Relaxed surfaces of Ca2AgZn (P4/mmm)

Miller indices refer to the conventional cell with roughly a = 3.8 Å, c = 7.5 Å. A slab's termination, or an adsorbate's site, needn't be the most stable one. Unless it was free, the lattice is the bulk crystal's, which may come from another functional.

A (102) slab (6 Ag, 12 Ca and 6 Zn atoms), relaxed in r2SCAN+rVV10:
24
Lattice="3.6361 0 0 0 10.3317 0 0 0 27.9726" pbc="T T F"
Ca 0 3.891 7.384
Ca 0 9.124 7.485
Zn 1.818 1.351 7.804
Ag 1.818 6.49 7.835
Ag 1.818 3.942 9.884
Zn 1.818 9.12 9.945
Ca 0 1.341 10.191
Ca 0 6.547 10.227
Ca 0 3.97 12.645
Ca 0 9.083 12.625
Ag 1.818 1.357 12.829
Zn 1.818 6.507 12.836
Zn 1.818 4.014 15.137
Ag 1.818 9.164 15.144
Ca 0 1.438 15.348
Ca 0 6.551 15.328
Ca 0 3.973 17.745
Ca 0 9.179 17.782
Zn 1.818 1.401 18.027
Ag 1.818 6.579 18.089
Ag 1.818 4.031 20.137
Zn 1.818 9.17 20.168
Ca 0 1.397 20.487
Ca 0 6.63 20.589

A (110) slab (6 Ag, 12 Ca and 6 Zn atoms), relaxed in r2SCAN+rVV10:
24
Lattice="5.1422 0 0 0 7.339 0 0 0 27.8754" pbc="T T F"
Ca 2.571 1.86 7.379
Ca 2.571 5.479 7.379
Zn 0 3.67 7.742
Ag 0 0 7.794
Ag 2.571 0 9.861
Zn 2.571 3.67 9.865
Ca 0 1.864 10.152
Ca 0 5.475 10.152
Ca 2.571 1.862 12.59
Ca 2.571 5.477 12.59
Ag 0 0 12.77
Zn 0 3.67 12.785
Ag 2.571 0 15.105
Zn 2.571 3.67 15.091
Ca 0 1.862 15.285
Ca 0 5.477 15.285
Ca 2.571 1.864 17.723
Ca 2.571 5.475 17.723
Ag 0 0 18.015
Zn 0 3.67 18.01
Ag 2.571 0 20.081
Zn 2.571 3.67 20.133
Ca 0 1.86 20.497
Ca 0 5.479 20.497

A (111) slab (12 Ag, 24 Ca and 12 Zn atoms), relaxed in r2SCAN+rVV10:
48
Lattice="8.1904 0 0 -3.2284 9.7645 0 0 0 29.5789" pbc="T T F"
Ca -0.132 3.493 7.838
Ag 7.722 0.459 7.988
Ca -1.881 7.651 8.14
Zn 1.958 1.221 8.801
Ca 1.639 9.241 8.797
Ca 3.49 3.994 9.143
Zn 0.881 6.205 9.055
Ag 6.175 2.121 9.866
Ag 3.679 7.063 9.889
Zn 0.844 3.028 10.685
Ca -1.557 5.098 10.695
Ca -3.116 9.743 10.784
Zn -0.295 7.991 10.875
Ca 3.321 1.24 11.647
Ca 1.711 5.837 11.866
Ag 2.319 8.871 11.937
Ag 4.231 4.085 12.42
Ca 6.662 2.19 12.934
Ca 4.964 7.105 12.954
Zn -0.803 5.185 13.717
Zn 0.886 0.276 13.761
Ca 1.669 3.242 14.135
Ca 0.101 8.165 14.137
Ag 4.13 1.433 14.706
Ag 2.566 6.197 14.873
Ca 5.027 4.387 15.444
Ca 3.366 9.229 15.442
Zn -2.381 7.353 15.818
Zn -0.692 2.445 15.862
Ca 1.732 0.525 16.625
Ca 0.033 5.44 16.645
Ag 2.465 3.545 17.159
Ag 1.148 8.523 17.642
Ca 4.985 1.792 17.713
Ca 3.374 6.389 17.932
Zn 3.762 9.403 18.704
Ca -1.608 7.651 18.795
Ca 0.062 2.532 18.884
Zn 5.851 4.601 18.894
Ag 3.016 0.567 19.69
Ag 0.521 5.509 19.713
Ca 3.205 3.636 20.436
Zn 5.815 1.425 20.524
Zn 4.737 6.408 20.778
Ca 1.828 8.153 20.782
Ca -2.843 9.743 21.439
Ag -1.027 7.17 21.591
Ca -1.363 4.137 21.741

A (103) slab (14 Ag, 28 Ca and 14 Zn atoms), relaxed in r2SCAN+rVV10 with the first 22 atoms held:
56
Lattice="3.6361 0 0 0 26.2945 0 0 0 29.228" pbc="T T F"
Ca 0 8.153 12.099
Ca 0 21.3 12.099
Zn 1.818 10.67 12.584
Zn 1.818 23.818 12.584
Ca 0 0.041 13.069
Ca 0 13.188 13.069
Ag 1.818 2.588 13.599
Ag 1.818 15.736 13.599
Ca 0 5.136 14.129
Ca 0 18.283 14.129
Zn 1.818 7.654 14.614
Zn 1.818 20.801 14.614
Ca 0 10.171 15.099
Ca 0 23.318 15.099
Ag 1.818 12.719 15.629
Ag 1.818 25.866 15.629
Ca 0 2.119 16.159
Ca 0 15.267 16.159
Zn 1.818 4.637 16.644
Zn 1.818 17.784 16.644
Ca 0 7.154 17.128
Ca 0 20.301 17.128
Ag 1.818 25.547 7.933
Ca 0 1.693 7.954
Ca 0 14.511 8.114
Ca 0 6.33 8.716
Ca 0 19.343 8.823
Zn 1.818 3.941 8.944
Zn 1.818 16.879 8.864
Ag 1.818 21.748 9.75
Ag 1.818 8.641 9.782
Ca 0 11.226 10.004
Ca 0 24.344 10.07
Zn 1.818 0.643 10.328
Zn 1.818 13.742 10.458
Ca 0 3.106 11.164
Ag 1.818 5.674 11.232
Ca 0 16.244 11.158
Ag 1.818 18.799 11.329
Ag 1.818 22.802 17.899
Ag 1.818 9.633 17.996
Ca 0 12.201 18.064
Ca 0 25.357 18.07
Zn 1.818 1.565 18.77
Zn 1.818 14.664 18.9
Ca 0 4.081 19.224
Ca 0 17.257 19.158
Ag 1.818 6.666 19.446
Ag 1.818 19.853 19.478
Zn 1.818 11.366 20.284
Ca 0 22.259 20.405
Zn 1.818 24.722 20.364
Ca 0 8.977 20.512
Ca 0 0.796 21.114
Ca 0 13.614 21.274
Ag 1.818 16.055 21.295
